Relaxed structures: Sr2LuBiO6

In Sr2LuBiO6, one Bi atom in 4 was replaced by Sn or W. All runs used one cell of 40 atoms, in which the atoms and the lattice relaxed.

Sr2LuBiO6 (R-3), relaxed in r2SCAN (VASP):
{"group": "R-3", "cell": {"a": 5.953, "c": 14.345}, "sites": [["Bi", "3b", 0, 0, 0.5], ["Lu", "3a", 0, 0, 0], ["O", "18f", 0.0105, 0.5832, 0.25], ["Sr", "6c", 0, 0, 0.2536]]}

Sr2LuBiO6 (R-3), relaxed in PBEsol (VASP):
{"group": "R-3", "cell": {"a": 5.937, "c": 14.292}, "sites": [["Bi", "3b", 0, 0, 0.5], ["Lu", "3a", 0, 0, 0], ["O", "18f", 0.0101, 0.5855, 0.2506], ["Sr", "6c", 0, 0, 0.2547]]}

Sr2LuBiO6 (R-3), relaxed in N12 (VASP):
{"group": "R-3", "cell": {"a": 5.92, "c": 14.29}, "sites": [["Bi", "3b", 0, 0, 0.5], ["Lu", "3a", 0, 0, 0], ["O", "18f", 0.0114, 0.5875, 0.2504], ["Sr", "6c", 0, 0, 0.2552]]}

Sn substituting for Bi in Sr2LuBiO6 (R-3), 1 in 4, spin-polarized, relaxed in r2SCAN (VASP):
{"group": "R-3", "cell": {"a": 11.871, "c": 14.283}, "sites": [["Bi", "9d", 0, 0.5, 0.5], ["Lu", "3a", 0, 0, 0], ["Lu", "9e", 0, 0.5, 0], ["O", "18f", 0.0016, 0.2125, 0.7534], ["O", "18f", 0.0112, 0.7175, 0.7438], ["O", "18f", 0.0406, 0.8707, 0.9138], ["O", "18f", 0.0523, 0.1635, 0.4199], ["Sn", "3b", 0, 0, 0.5], ["Sr", "6c", 0, 0, 0.2505], ["Sr", "18f", 0.008, 0.5042, 0.2523]]}

Sn substituting for Bi in Sr2LuBiO6 (R-3), 1 in 4, spin-polarized, relaxed in PBEsol (VASP) (doubtful):
{"group": "R-3", "cell": {"a": 11.84, "c": 14.208}, "sites": [["Bi", "9d", 0, 0.5, 0.5], ["Lu", "3a", 0, 0, 0], ["Lu", "9e", 0, 0.5, 0], ["O", "18f", 0.0023, 0.2111, 0.7518], ["O", "18f", 0.0094, 0.7146, 0.7448], ["O", "18f", 0.0402, 0.87, 0.9151], ["O", "18f", 0.0496, 0.1633, 0.4189], ["Sn", "3b", 0, 0, 0.5], ["Sr", "6c", 0, 0, 0.2546], ["Sr", "18f", 0.0077, 0.5045, 0.2527]]}

Sn substituting for Bi in Sr2LuBiO6 (R-3), 1 in 4, spin-polarized, relaxed in N12 (VASP):
{"group": "R-3", "cell": {"a": 11.807, "c": 14.255}, "sites": [["Bi", "9d", 0, 0.5, 0.5], ["Lu", "3a", 0, 0, 0], ["Lu", "9e", 0, 0.5, 0], ["O", "18f", 0.0026, 0.2114, 0.7525], ["O", "18f", 0.0128, 0.7163, 0.7427], ["O", "18f", 0.0376, 0.8688, 0.9129], ["O", "18f", 0.0507, 0.1634, 0.4202], ["Sn", "3b", 0, 0, 0.5], ["Sr", "6c", 0, 0, 0.2484], ["Sr", "18f", 0.0091, 0.5048, 0.2539]]}

W substituting for Bi in Sr2LuBiO6 (R-3), 1 in 4, relaxed in r2SCAN (VASP):
{"group": "R-3", "cell": {"a": 11.835, "c": 14.453}, "sites": [["Bi", "9d", 0, 0.5, 0.5], ["Lu", "3a", 0, 0, 0], ["Lu", "9e", 0, 0.5, 0], ["O", "18f", 0.0102, 0.7912, 0.2388], ["O", "18f", 0.0176, 0.7231, 0.7335], ["O", "18f", 0.0327, 0.8676, 0.912], ["O", "18f", 0.0608, 0.1548, 0.4241], ["Sr", "6c", 0, 0, 0.2351], ["Sr", "18f", 0.0076, 0.501, 0.2542], ["W", "3b", 0, 0, 0.5]]}

W substituting for Bi in Sr2LuBiO6 (R-3), 1 in 4, relaxed in PBEsol (VASP):
{"group": "R-3", "cell": {"a": 11.781, "c": 14.406}, "sites": [["Bi", "9d", 0, 0.5, 0.5], ["Lu", "3a", 0, 0, 0], ["Lu", "9e", 0, 0.5, 0], ["O", "18f", 0.0109, 0.7928, 0.239], ["O", "18f", 0.0179, 0.7218, 0.7324], ["O", "18f", 0.0306, 0.8667, 0.9117], ["O", "18f", 0.0603, 0.1555, 0.4241], ["Sr", "6c", 0, 0, 0.2336], ["Sr", "18f", 0.0086, 0.5017, 0.2542], ["W", "3b", 0, 0, 0.5]]}

W substituting for Bi in Sr2LuBiO6 (R-3), 1 in 4, relaxed in N12 (VASP):
{"group": "R-3", "cell": {"a": 11.752, "c": 14.415}, "sites": [["Bi", "9d", 0, 0.5, 0.5], ["Lu", "3a", 0, 0, 0], ["Lu", "9e", 0, 0.5, 0], ["O", "18f", 0.0102, 0.2176, 0.239], ["O", "18f", 0.0187, 0.2969, 0.7325], ["O", "18f", 0.0302, 0.164, 0.9111], ["O", "18f", 0.0602, 0.9053, 0.4246], ["Sr", "6c", 0, 0, 0.2327], ["Sr", "18f", 0.0086, 0.507, 0.2544], ["W", "3b", 0, 0, 0.5]]}
